Relaxed structures from a DFT study of Zr at the Σ9 (221)[1-10] symmetric tilt grain boundary in fcc Cu

They can include metastable forms and reference structures, such as a clean host or a free molecule. Learned potentials proposed many of the starting structures, and made any amorphous part.

A periodic cell (Cu159Zr), relaxed in r2SCAN with the first 24 atoms held:
160
Lattice="5.0567 7.5851 0 -5.0567 7.5851 0 0 0 24.3459" pbc="T T T"
Cu 0 0.867 0.545
Cu -2.528 8.452 0.545
Cu 0 8.452 0.545
Cu 2.528 8.452 0.545
Cu -1.264 2.915 1.049
Cu 1.264 2.915 1.049
Cu -1.264 10.5 1.049
Cu 1.264 10.5 1.049
Cu -2.529 5.087 1.557
Cu 0 5.087 1.557
Cu 2.529 5.087 1.557
Cu 0 12.672 1.557
Cu -3.793 8.88 22.789
Cu -1.264 8.88 22.789
Cu 1.264 8.88 22.789
Cu 3.793 8.88 22.789
Cu -2.529 6.708 23.297
Cu 0 6.707 23.297
Cu 2.529 6.708 23.297
Cu 0 14.293 23.297
Cu -1.264 4.66 23.801
Cu 1.264 4.66 23.801
Cu -1.264 12.245 23.801
Cu 1.264 12.245 23.801
Cu -3.791 7.146 2.212
Cu -1.261 7.146 2.212
Cu 1.267 7.144 2.208
Cu 3.794 7.144 2.207
Cu 0.006 1.68 2.853
Cu -2.524 9.264 2.855
Cu 0.005 9.265 2.853
Cu 2.534 9.266 2.85
Cu -1.259 3.817 3.378
Cu 1.271 3.816 3.38
Cu -1.26 11.4 3.381
Cu 1.269 11.401 3.378
Cu -2.522 5.915 3.97
Cu 0.008 5.912 3.978
Cu 2.534 5.91 3.979
Cu 0.004 13.497 3.978
Cu -3.785 8.007 4.614
Cu -1.254 8.007 4.615
Cu 1.275 8.004 4.604
Cu 3.8 8.004 4.604
Cu 0.011 2.545 5.179
Cu -2.519 10.128 5.187
Cu 0.008 10.13 5.179
Cu 2.538 10.131 5.178
Cu -1.255 4.666 5.747
Cu 1.277 12.251 5.746
Cu 1.278 4.657 5.759
Cu -1.256 12.241 5.76
Cu -2.516 6.76 6.376
Cu 0.014 6.755 6.381
Cu 2.541 6.751 6.379
Cu 0.01 14.341 6.38
Cu -3.779 8.856 6.987
Cu -1.252 8.857 6.987
Cu 1.277 8.851 6.965
Cu 3.806 8.851 6.965
Cu 0.011 3.397 7.515
Cu -2.515 10.972 7.545
Cu 0.017 10.982 7.515
Cu 2.542 10.994 7.517
Cu -1.252 5.515 8.133
Cu 1.28 5.503 8.148
Cu -1.247 13.088 8.147
Cu 1.284 13.1 8.133
Cu -5.039 7.593 8.787
Cu -2.51 7.602 8.814
Cu 0.02 7.594 8.787
Cu 2.547 7.578 8.776
Cu -1.259 2.142 9.279
Cu 1.277 2.129 9.348
Cu -1.241 9.712 9.348
Cu 1.296 9.727 9.278
Cu -2.508 4.276 9.892
Cu 0 4.255 9.854
Cu 2.55 4.254 9.898
Cu 0.04 11.839 9.854
Cu -3.789 6.289 10.57
Cu -1.219 6.292 10.568
Cu 1.293 6.28 10.609
Cu 3.813 6.28 10.609
Cu -0.069 0.918 11.126
Cu 0.112 8.502 11.127
Cu 2.55 8.471 11.098
Cu -1.28 2.979 11.586
Cu 1.191 3.169 11.62
Zr -2.509 8.521 11.607
Cu 1.323 10.563 11.586
Cu -1.15 10.75 11.62
Cu -2.499 6.29 12.724
Cu -0.026 6.684 12.689
Cu 2.553 6.743 12.711
Cu 0.079 14.271 12.69
Cu -1.127 4.512 13.349
Cu 1.322 4.724 13.332
Cu 1.185 12.1 13.348
Cu -1.265 12.309 13.331
Cu 0.066 2.377 13.676
Cu -0.018 9.969 13.681
Cu 2.552 10.002 13.72
Cu -2.505 10.158 13.781
Cu -3.716 7.957 14.353
Cu -1.294 7.959 14.352
Cu 1.266 7.976 14.401
Cu 3.836 7.974 14.402
Cu -2.506 5.819 15.083
Cu 0.006 5.9 15.073
Cu 2.55 5.921 15.091
Cu 0.038 13.485 15.073
Cu -1.241 3.694 15.61
Cu 1.268 3.76 15.603
Cu -1.233 11.347 15.605
Cu 1.277 11.28 15.609
Cu 0.035 1.631 16.155
Cu -2.511 9.243 16.16
Cu 0.001 9.217 16.156
Cu 2.547 9.205 16.169
Cu -3.767 7.15 16.811
Cu -1.258 7.15 16.811
Cu 1.269 7.152 16.828
Cu 3.82 7.151 16.828
Cu -2.514 5.01 17.396
Cu 0.003 5.024 17.395
Cu 2.542 5.026 17.393
Cu 0.025 12.61 17.396
Cu -1.251 2.896 17.964
Cu 1.276 2.911 17.957
Cu -1.248 10.496 17.958
Cu 1.278 10.481 17.964
Cu 0.016 0.829 18.588
Cu -2.517 8.418 18.579
Cu 0.008 8.414 18.588
Cu 2.541 8.409 18.593
Cu -3.777 6.311 19.173
Cu -1.257 6.311 19.174
Cu 1.272 6.306 19.173
Cu 3.806 6.306 19.172
Cu -2.519 4.179 19.739
Cu 0.008 4.178 19.736
Cu 2.538 4.18 19.737
Cu 0.012 11.764 19.737
Cu -1.257 2.093 20.37
Cu 1.272 2.094 20.366
Cu -1.258 9.679 20.366
Cu 1.271 9.678 20.37
Cu -5.05 7.59 20.969
Cu -2.522 7.595 20.97
Cu 0.006 7.589 20.97
Cu 2.534 7.588 20.971
Cu -1.26 5.456 21.494
Cu 1.269 5.455 21.492
Cu -1.259 13.04 21.493
Cu 1.269 13.042 21.494
Cu 0.003 3.343 22.136
Cu -2.526 10.929 22.136
Cu 0.001 10.928 22.137
Cu 2.531 10.928 22.137

A periodic cell (Cu159Zr), relaxed in r2SCAN with the first 24 atoms held:
160
Lattice="5.0567 7.5851 0 -5.0567 7.5851 0 0 0 24.3459" pbc="T T T"
Cu 0 0.867 0.545
Cu -2.528 8.452 0.545
Cu 0 8.452 0.545
Cu 2.528 8.452 0.545
Cu -1.264 2.915 1.049
Cu 1.264 2.915 1.049
Cu -1.264 10.5 1.049
Cu 1.264 10.5 1.049
Cu -2.529 5.087 1.557
Cu 0 5.087 1.557
Cu 2.529 5.087 1.557
Cu 0 12.672 1.557
Cu -3.793 8.88 22.789
Cu -1.264 8.88 22.789
Cu 1.264 8.88 22.789
Cu 3.793 8.88 22.789
Cu -2.529 6.708 23.297
Cu 0 6.707 23.297
Cu 2.529 6.708 23.297
Cu 0 14.293 23.297
Cu -1.264 4.66 23.801
Cu 1.264 4.66 23.801
Cu -1.264 12.245 23.801
Cu 1.264 12.245 23.801
Cu -3.79 7.133 2.207
Cu -1.261 7.13 2.203
Cu 1.267 7.133 2.207
Cu 3.795 7.135 2.207
Cu -2.522 9.241 2.845
Cu 0.006 9.241 2.845
Cu 0.006 1.661 2.853
Cu 2.536 9.247 2.853
Cu -1.258 3.79 3.383
Cu 1.269 3.79 3.376
Cu -1.258 11.375 3.355
Cu 1.271 11.375 3.377
Cu -2.52 5.877 3.976
Cu 0.006 5.877 3.976
Cu 2.534 5.879 3.97
Cu 0.009 13.465 3.97
Cu -3.782 7.963 4.601
Cu -1.254 7.955 4.6
Cu 1.274 7.963 4.602
Cu 3.803 7.968 4.604
Cu 0.011 2.505 5.184
Cu -2.512 10.083 5.152
Cu 0.008 10.081 5.153
Cu 2.542 10.091 5.183
Cu -1.251 12.184 5.715
Cu -1.251 4.609 5.768
Cu 1.274 4.609 5.757
Cu 1.28 12.194 5.758
Cu -2.514 6.688 6.383
Cu 0.018 6.688 6.384
Cu 2.545 6.692 6.367
Cu 0.015 14.278 6.367
Cu -3.774 8.79 6.946
Cu -1.247 8.778 6.95
Cu 1.28 8.79 6.947
Cu 3.809 8.801 6.966
Cu 0.016 3.34 7.545
Cu -2.517 10.89 7.477
Cu 0.022 10.89 7.477
Cu 2.546 10.924 7.545
Cu -1.242 12.966 8.09
Cu -1.243 5.439 8.171
Cu 1.285 5.444 8.17
Cu 1.286 13.029 8.171
Cu -2.502 7.521 8.779
Cu 0.019 7.521 8.781
Cu 2.559 7.498 8.759
Cu 0.016 15.085 8.759
Cu 1.254 2.014 9.276
Cu -1.241 2.053 9.316
Cu -1.241 9.633 9.275
Cu 1.322 9.597 9.278
Cu 2.467 4.055 9.803
Cu 0.113 11.64 9.803
Cu -2.477 4.187 9.939
Cu 0 4.189 9.939
Cu -1.239 6.263 10.638
Cu -3.683 6.246 10.653
Cu 1.204 6.25 10.653
Zr 3.815 6.021 10.772
Cu 0.061 0.86 11.122
Cu 2.526 8.447 11.126
Cu -2.478 8.487 11.124
Cu 0.009 8.489 11.126
Cu -1.235 2.886 11.641
Cu 1.292 2.943 11.619
Cu 1.293 10.531 11.619
Cu -1.237 10.621 11.604
Cu -2.486 6.785 12.757
Cu -0.002 6.784 12.757
Cu 2.482 6.836 12.86
Cu 0.088 14.423 12.86
Cu -1.242 4.691 13.196
Cu 1.299 4.718 13.194
Cu 1.272 12.305 13.193
Cu -1.242 12.324 13.314
Cu 0.036 2.532 13.74
Cu -2.494 10.132 13.728
Cu 0.012 10.131 13.727
Cu 2.539 10.118 13.739
Cu -1.243 8.086 14.435
Cu -3.734 8.105 14.481
Cu 1.247 8.106 14.481
Cu 3.812 8.09 14.468
Cu -2.508 5.937 15.041
Cu 0.016 5.937 15.041
Cu 2.537 5.947 15.097
Cu 0.027 13.533 15.098
Cu -1.247 3.804 15.554
Cu 1.285 3.808 15.558
Cu -1.247 11.386 15.607
Cu 1.278 11.392 15.556
Cu 0.019 1.73 16.203
Cu -2.501 9.322 16.212
Cu 0.005 9.322 16.212
Cu 2.544 9.316 16.204
Cu -3.773 7.209 16.826
Cu -1.25 7.203 16.812
Cu 1.272 7.209 16.826
Cu 3.806 7.21 16.837
Cu -2.515 5.07 17.37
Cu 0.013 5.07 17.37
Cu 2.541 5.069 17.394
Cu 0.013 12.655 17.395
Cu -1.251 2.972 17.967
Cu 1.277 2.97 17.97
Cu -1.252 10.554 17.997
Cu 1.277 10.555 17.97
Cu 0.011 0.878 18.598
Cu -2.517 8.46 18.595
Cu 0.01 8.46 18.594
Cu 2.539 8.464 18.598
Cu -3.782 6.346 19.168
Cu -1.255 6.343 19.164
Cu 1.273 6.345 19.169
Cu 3.802 6.348 19.179
Cu -2.519 4.219 19.738
Cu 0.009 4.219 19.739
Cu 2.535 4.219 19.748
Cu 0.01 11.804 19.748
Cu -1.257 2.127 20.372
Cu 1.271 2.125 20.372
Cu -1.258 9.705 20.378
Cu 1.27 9.71 20.372
Cu 0.006 0.029 20.972
Cu -2.524 7.61 20.968
Cu 0.005 7.611 20.968
Cu 2.533 7.615 20.972
Cu -1.259 5.474 21.493
Cu 1.268 5.477 21.495
Cu -1.259 13.06 21.498
Cu 1.27 13.061 21.495
Cu 0.003 3.353 22.14
Cu -2.526 10.938 22.14
Cu 0.002 10.939 22.14
Cu 2.53 10.939 22.14

A periodic cell (Cu159Zr), relaxed in r2SCAN with the first 24 atoms held:
160
Lattice="5.0567 7.5851 0 -5.0567 7.5851 0 0 0 24.3459" pbc="T T T"
Cu 0 0.867 0.545
Cu -2.528 8.452 0.545
Cu 0 8.452 0.545
Cu 2.528 8.452 0.545
Cu -1.264 2.915 1.049
Cu 1.264 2.915 1.049
Cu -1.264 10.5 1.049
Cu 1.264 10.5 1.049
Cu -2.529 5.087 1.557
Cu 0 5.087 1.557
Cu 2.529 5.087 1.557
Cu 0 12.672 1.557
Cu -3.793 8.88 22.789
Cu -1.264 8.88 22.789
Cu 1.264 8.88 22.789
Cu 3.793 8.88 22.789
Cu -2.529 6.708 23.297
Cu 0 6.707 23.297
Cu 2.529 6.708 23.297
Cu 0 14.293 23.297
Cu -1.264 4.66 23.801
Cu 1.264 4.66 23.801
Cu -1.264 12.245 23.801
Cu 1.264 12.245 23.801
Cu -3.788 7.133 2.209
Cu -1.261 7.133 2.208
Cu 1.268 7.136 2.212
Cu 3.797 7.137 2.213
Cu 0.008 1.661 2.852
Cu -2.52 9.243 2.85
Cu 0.008 9.246 2.852
Cu 2.536 9.249 2.853
Cu -1.257 3.796 3.379
Cu 1.276 3.799 3.368
Cu -1.258 11.383 3.37
Cu 1.275 11.382 3.379
Cu -2.518 5.886 3.983
Cu 0.009 5.886 3.98
Cu 2.539 5.882 3.964
Cu 0.01 13.471 3.981
Cu -3.781 7.967 4.61
Cu -1.249 7.967 4.611
Cu 1.279 7.974 4.611
Cu 3.805 7.975 4.611
Cu 0.026 2.517 5.162
Cu -2.512 10.092 5.169
Cu 0.006 10.102 5.162
Cu 2.544 10.098 5.182
Cu 1.278 4.611 5.744
Cu -1.243 12.196 5.744
Cu -1.248 4.618 5.762
Cu 1.284 12.203 5.763
Cu -2.507 6.702 6.393
Cu 0.026 6.707 6.394
Cu 2.552 6.681 6.365
Cu 0.018 14.292 6.395
Cu -3.758 8.811 6.961
Cu -1.253 8.811 6.963
Cu 1.27 8.816 6.961
Cu 3.833 8.815 6.961
Cu 0.012 3.325 7.516
Cu -2.506 10.931 7.517
Cu 0.033 10.91 7.516
Cu 2.552 10.921 7.551
Cu 1.241 5.381 8.14
Cu -1.188 12.967 8.14
Cu -1.254 5.429 8.171
Cu 1.307 13.013 8.171
Cu -4.943 7.518 8.783
Cu -2.503 7.524 8.792
Cu -0.064 7.518 8.782
Zr 2.553 7.502 8.984
Cu 1.302 2.098 9.298
Cu -1.201 2.174 9.341
Cu -1.246 9.684 9.299
Cu 1.254 9.763 9.341
Cu 0.035 4.23 9.931
Cu 2.559 4.217 9.909
Cu 0.025 11.819 9.933
Cu -2.497 4.236 9.961
Cu -3.757 6.261 10.666
Cu -1.242 6.258 10.669
Cu 1.254 6.114 10.839
Cu 3.859 6.118 10.837
Cu -0.004 0.852 11.086
Cu 0.081 8.434 11.084
Cu -2.49 8.457 11.108
Cu 2.567 8.559 11.427
Cu 1.302 2.918 11.623
Cu -1.197 2.993 11.648
Cu -1.23 10.503 11.623
Cu 1.268 10.576 11.649
Cu 2.548 6.705 12.817
Cu -2.508 6.781 12.759
Cu -0.009 6.795 12.788
Cu 0.05 14.382 12.789
Cu -1.248 4.719 13.241
Cu 1.264 4.675 13.236
Cu -1.223 12.261 13.236
Cu 1.289 12.304 13.242
Cu 0.025 2.514 13.749
Cu -2.503 10.102 13.736
Cu 0.028 10.102 13.749
Cu 2.554 10.124 13.744
Cu -3.767 8.068 14.449
Cu -1.246 8.068 14.448
Cu 1.294 8.066 14.436
Cu 3.806 8.066 14.436
Cu -2.51 5.935 15.062
Cu 0.025 5.931 15.061
Cu 2.546 5.911 15.077
Cu 0.011 13.517 15.062
Cu -1.243 3.8 15.574
Cu 1.281 3.785 15.577
Cu -1.244 11.37 15.576
Cu 1.282 11.385 15.575
Cu 0.014 1.708 16.198
Cu -2.51 9.296 16.2
Cu 0.022 9.293 16.197
Cu 2.546 9.301 16.195
Cu -3.779 7.194 16.821
Cu -1.248 7.194 16.82
Cu 1.28 7.195 16.82
Cu 3.806 7.196 16.821
Cu -2.514 5.064 17.385
Cu 0.017 5.064 17.383
Cu 2.543 5.058 17.387
Cu 0.011 12.649 17.383
Cu -1.25 2.96 17.967
Cu 1.276 2.956 17.972
Cu -1.25 10.541 17.972
Cu 1.278 10.545 17.967
Cu 0.01 0.867 18.594
Cu -2.518 8.45 18.592
Cu 0.011 8.452 18.593
Cu 2.539 8.453 18.591
Cu -3.783 6.339 19.169
Cu -1.253 6.34 19.17
Cu 1.275 6.34 19.171
Cu 3.801 6.34 19.17
Cu -2.519 4.211 19.74
Cu 0.01 4.212 19.74
Cu 2.537 4.211 19.742
Cu 0.009 11.797 19.74
Cu -1.258 2.119 20.368
Cu 1.27 2.117 20.372
Cu -1.258 9.703 20.372
Cu 1.271 9.704 20.369
Cu 0.004 0.023 20.97
Cu -2.523 7.608 20.97
Cu 0.007 7.609 20.97
Cu 2.534 7.611 20.97
Cu -1.259 5.471 21.494
Cu 1.269 5.473 21.495
Cu -1.26 13.058 21.495
Cu 1.269 13.056 21.494
Cu 0.002 3.351 22.137
Cu -2.526 10.937 22.139
Cu 0.002 10.937 22.137
Cu 2.53 10.936 22.138

A periodic cell (Cu159Zr), relaxed in r2SCAN with the first 24 atoms held:
160
Lattice="5.0567 7.5851 0 -5.0567 7.5851 0 0 0 24.3459" pbc="T T T"
Cu 0 0.867 0.545
Cu -2.528 8.452 0.545
Cu 0 8.452 0.545
Cu 2.528 8.452 0.545
Cu -1.264 2.915 1.049
Cu 1.264 2.915 1.049
Cu -1.264 10.5 1.049
Cu 1.264 10.5 1.049
Cu -2.529 5.087 1.557
Cu 0 5.087 1.557
Cu 2.529 5.087 1.557
Cu 0 12.672 1.557
Cu -3.793 8.88 22.789
Cu -1.264 8.88 22.789
Cu 1.264 8.88 22.789
Cu 3.793 8.88 22.789
Cu -2.529 6.708 23.297
Cu 0 6.707 23.297
Cu 2.529 6.708 23.297
Cu 0 14.293 23.297
Cu -1.264 4.66 23.801
Cu 1.264 4.66 23.801
Cu -1.264 12.245 23.801
Cu 1.264 12.245 23.801
Cu -3.789 7.137 2.213
Cu -1.261 7.138 2.214
Cu 1.269 7.137 2.211
Cu 3.796 7.136 2.211
Cu -2.521 9.257 2.844
Cu 0.007 1.668 2.855
Cu 0.008 9.253 2.856
Cu 2.536 9.253 2.855
Cu -1.256 3.801 3.38
Cu 1.272 3.801 3.381
Cu -1.255 11.386 3.382
Cu 1.274 11.385 3.382
Cu -2.519 5.887 3.982
Cu 0.009 5.889 3.981
Cu 2.538 5.889 3.981
Cu 0.01 13.474 3.98
Cu -3.773 7.988 4.603
Cu -1.256 7.987 4.604
Cu 1.28 7.98 4.61
Cu 3.806 7.98 4.609
Cu 0.015 2.524 5.185
Cu -2.513 10.111 5.176
Cu 0.016 10.109 5.186
Cu 2.545 10.107 5.184
Cu -1.246 4.62 5.77
Cu 1.282 4.624 5.768
Cu -1.248 12.21 5.769
Cu 1.279 12.206 5.771
Cu -2.508 6.709 6.379
Cu 0.008 6.716 6.364
Cu 2.548 6.709 6.386
Cu 0.032 14.301 6.363
Cu -3.767 8.829 6.957
Cu -1.246 8.829 6.958
Cu 1.286 8.821 6.964
Cu 3.816 8.822 6.962
Cu 2.552 10.936 7.549
Cu 0.027 3.359 7.561
Cu -2.504 10.942 7.567
Cu 0.02 10.944 7.562
Cu -1.247 5.439 8.174
Cu 1.269 5.449 8.163
Cu -1.216 13.032 8.164
Cu 1.3 13.024 8.174
Cu -5.016 7.538 8.719
Cu -2.502 7.537 8.736
Cu 0.013 7.537 8.722
Cu 2.556 7.539 8.761
Cu -1.245 2.077 9.31
Cu 1.264 2.067 9.315
Cu -1.205 9.653 9.315
Cu 1.304 9.662 9.31
Cu -2.497 4.177 9.966
Cu -0.038 4.19 9.994
Cu 0.099 11.774 9.996
Zr 2.559 4.245 10.266
Cu -3.74 6.252 10.598
Cu -1.253 6.253 10.6
Cu 1.212 6.399 10.565
Cu 3.908 6.398 10.563
Cu -2.491 8.385 11.046
Cu 0.03 0.83 11.07
Cu 0.044 8.419 11.071
Cu 2.566 8.442 11.132
Cu -1.236 2.864 11.677
Cu 1.306 10.451 11.676
Cu 1.236 2.678 11.811
Cu -1.167 10.265 11.809
Cu 2.552 6.633 12.657
Cu -2.507 6.715 12.719
Cu 0.011 6.704 12.711
Cu 0.033 14.286 12.71
Cu 1.27 4.628 13.181
Cu -1.253 4.66 13.233
Cu -1.224 12.213 13.182
Cu 1.296 12.244 13.236
Cu -2.5 10.116 13.845
Cu 2.556 10.086 13.779
Cu -0.02 2.52 13.857
Cu 0.074 10.102 13.859
Cu -3.779 8.034 14.391
Cu -1.233 8.033 14.393
Cu 1.3 8.002 14.371
Cu 3.804 8.003 14.37
Cu -2.509 5.925 15.037
Cu 0.022 5.905 15.031
Cu 2.549 5.89 15.006
Cu 0.019 13.49 15.032
Cu -1.254 3.797 15.602
Cu 1.278 3.793 15.603
Cu -1.235 11.378 15.605
Cu 1.297 11.383 15.604
Cu 0.014 1.675 16.193
Cu -2.51 9.265 16.189
Cu 0.024 9.258 16.194
Cu 2.547 9.262 16.169
Cu -3.778 7.175 16.802
Cu -1.247 7.174 16.802
Cu 1.283 7.169 16.787
Cu 3.806 7.169 16.786
Cu -2.512 5.063 17.388
Cu 0.014 5.057 17.386
Cu 2.544 5.058 17.375
Cu 0.019 12.642 17.387
Cu -1.251 2.942 17.963
Cu 1.278 2.941 17.968
Cu -1.248 10.526 17.969
Cu 1.28 10.527 17.963
Cu 0.011 0.849 18.581
Cu -2.516 8.438 18.582
Cu 0.013 8.433 18.581
Cu 2.54 8.434 18.573
Cu -3.781 6.333 19.17
Cu -1.253 6.333 19.169
Cu 1.276 6.332 19.16
Cu 3.805 6.332 19.16
Cu -2.518 4.203 19.737
Cu 0.01 4.203 19.738
Cu 2.539 4.205 19.733
Cu 0.011 11.788 19.739
Cu -1.259 2.109 20.361
Cu 1.27 2.109 20.366
Cu -1.257 9.695 20.366
Cu 1.272 9.693 20.361
Cu 0.005 0.019 20.967
Cu -2.522 7.605 20.968
Cu 0.008 7.603 20.968
Cu 2.535 7.602 20.964
Cu -1.259 5.468 21.492
Cu 1.27 5.469 21.491
Cu -1.259 13.053 21.491
Cu 1.269 13.053 21.492
Cu 0.002 3.349 22.133
Cu -2.526 10.936 22.133
Cu 0.002 10.934 22.134
Cu 2.53 10.934 22.134

A periodic cell (Cu159Zr), relaxed in r2SCAN with the first 24 atoms held:
160
Lattice="5.0567 7.5851 0 -5.0567 7.5851 0 0 0 24.3459" pbc="T T T"
Cu 0 0.867 0.545
Cu -2.528 8.452 0.545
Cu 0 8.452 0.545
Cu 2.528 8.452 0.545
Cu -1.264 2.915 1.049
Cu 1.264 2.915 1.049
Cu -1.264 10.5 1.049
Cu 1.264 10.5 1.049
Cu -2.529 5.087 1.557
Cu 0 5.087 1.557
Cu 2.529 5.087 1.557
Cu 0 12.672 1.557
Cu -3.793 8.88 22.789
Cu -1.264 8.88 22.789
Cu 1.264 8.88 22.789
Cu 3.793 8.88 22.789
Cu -2.529 6.708 23.297
Cu 0 6.707 23.297
Cu 2.529 6.708 23.297
Cu 0 14.293 23.297
Cu -1.264 4.66 23.801
Cu 1.264 4.66 23.801
Cu -1.264 12.245 23.801
Cu 1.264 12.245 23.801
Cu -3.792 7.144 2.21
Cu -1.262 7.141 2.185
Cu 1.269 7.144 2.21
Cu 3.795 7.145 2.216
Cu -2.523 9.265 2.849
Cu 0.007 9.265 2.849
Cu 0.005 1.679 2.856
Cu 2.537 9.264 2.857
Cu -1.258 3.811 3.378
Cu 1.271 3.817 3.377
Cu -1.258 11.405 3.378
Cu 1.27 11.401 3.377
Cu -2.517 5.911 3.962
Cu 0.004 5.91 3.962
Cu 2.538 5.915 3.985
Cu 0.006 13.499 3.985
Cu -3.785 8.007 4.611
Cu -1.254 7.992 4.573
Cu 1.277 8.008 4.612
Cu 3.804 8.008 4.622
Cu 0.014 2.549 5.188
Cu -2.515 10.133 5.17
Cu 0.011 10.134 5.17
Cu 2.539 10.134 5.188
Cu 1.271 4.665 5.744
Cu 1.285 12.249 5.743
Cu -1.251 4.656 5.753
Cu -1.251 12.248 5.766
Cu -2.521 6.737 6.353
Cu 0.024 6.736 6.352
Cu 2.547 6.756 6.396
Cu 0.013 14.342 6.396
Cu -1.245 8.825 6.911
Cu -3.775 8.875 6.982
Cu 1.284 8.876 6.983
Cu 3.811 8.875 6.982
Cu 0.009 3.426 7.549
Cu -2.525 10.988 7.521
Cu 0.035 10.988 7.521
Cu 2.558 11.011 7.549
Cu -1.244 5.516 8.152
Cu 1.309 5.473 8.152
Cu -1.243 13.073 8.182
Cu 1.261 13.059 8.15
Cu -2.584 7.533 8.715
Cu 0.1 7.532 8.713
Cu -0.003 0.018 8.787
Cu 2.577 7.603 8.786
Cu -1.242 2.176 9.327
Cu 1.193 2.155 9.332
Cu 1.379 9.738 9.335
Zr -1.243 9.638 9.48
Cu -2.484 4.36 9.973
Cu 0.005 4.362 9.974
Cu 2.52 4.364 9.995
Cu 0.058 11.946 9.991
Cu -1.239 6.537 10.549
Cu -3.747 6.441 10.589
Cu 1.27 6.444 10.587
Cu 3.82 6.369 10.616
Cu 0.014 0.926 11.19
Cu 2.575 8.511 11.188
Cu -1.234 2.99 11.612
Cu 1.283 3.007 11.609
Cu -2.544 8.533 11.616
Cu 0.077 8.534 11.604
Cu 1.305 10.595 11.611
Cu -1.234 10.71 11.781
Cu -2.486 6.471 12.701
Cu -0.004 6.475 12.7
Cu 2.521 6.667 12.709
Cu 0.049 14.251 12.71
Cu 1.319 4.595 13.331
Cu 1.25 12.178 13.334
Cu -1.242 4.524 13.358
Cu -1.245 12.315 13.411
Cu 0.033 2.402 13.712
Cu 2.544 9.987 13.714
Cu -2.504 10.056 13.779
Cu 0.023 10.054 13.78
Cu -1.246 7.955 14.305
Cu -3.738 7.958 14.355
Cu 1.249 7.957 14.355
Cu 3.813 7.954 14.39
Cu -2.5 5.86 15.076
Cu 0.005 5.861 15.075
Cu 2.523 5.903 15.099
Cu 0.04 13.488 15.1
Cu -1.248 3.691 15.621
Cu 1.275 3.721 15.609
Cu -1.248 11.322 15.628
Cu 1.286 11.305 15.61
Cu 0.025 1.614 16.159
Cu -2.504 9.207 16.159
Cu 0.006 9.205 16.159
Cu 2.535 9.198 16.158
Cu -3.767 7.144 16.82
Cu -1.251 7.143 16.806
Cu 1.266 7.143 16.82
Cu 3.806 7.143 16.827
Cu -2.514 5.011 17.395
Cu 0.01 5.011 17.394
Cu 2.539 5.016 17.404
Cu 0.015 12.601 17.403
Cu -1.253 2.889 17.966
Cu 1.277 2.896 17.959
Cu -1.253 10.484 17.968
Cu 1.274 10.48 17.959
Cu 0.012 0.82 18.589
Cu -2.517 8.409 18.587
Cu 0.007 8.408 18.587
Cu 2.536 8.405 18.588
Cu -3.781 6.304 19.173
Cu -1.255 6.305 19.169
Cu 1.271 6.304 19.174
Cu 3.802 6.305 19.177
Cu -2.521 4.173 19.738
Cu 0.008 4.173 19.737
Cu 2.536 4.175 19.743
Cu 0.009 11.76 19.743
Cu -1.259 2.088 20.369
Cu 1.27 2.09 20.367
Cu -1.259 9.675 20.37
Cu 1.27 9.674 20.367
Cu -5.051 7.587 20.972
Cu -2.523 7.588 20.969
Cu 0.005 7.588 20.97
Cu 2.533 7.588 20.972
Cu -1.26 5.454 21.491
Cu 1.268 5.454 21.494
Cu -1.26 13.039 21.495
Cu 1.269 13.04 21.494
Cu 0.001 3.342 22.137
Cu -2.527 10.926 22.138
Cu 0.003 10.926 22.138
Cu 2.531 10.927 22.138
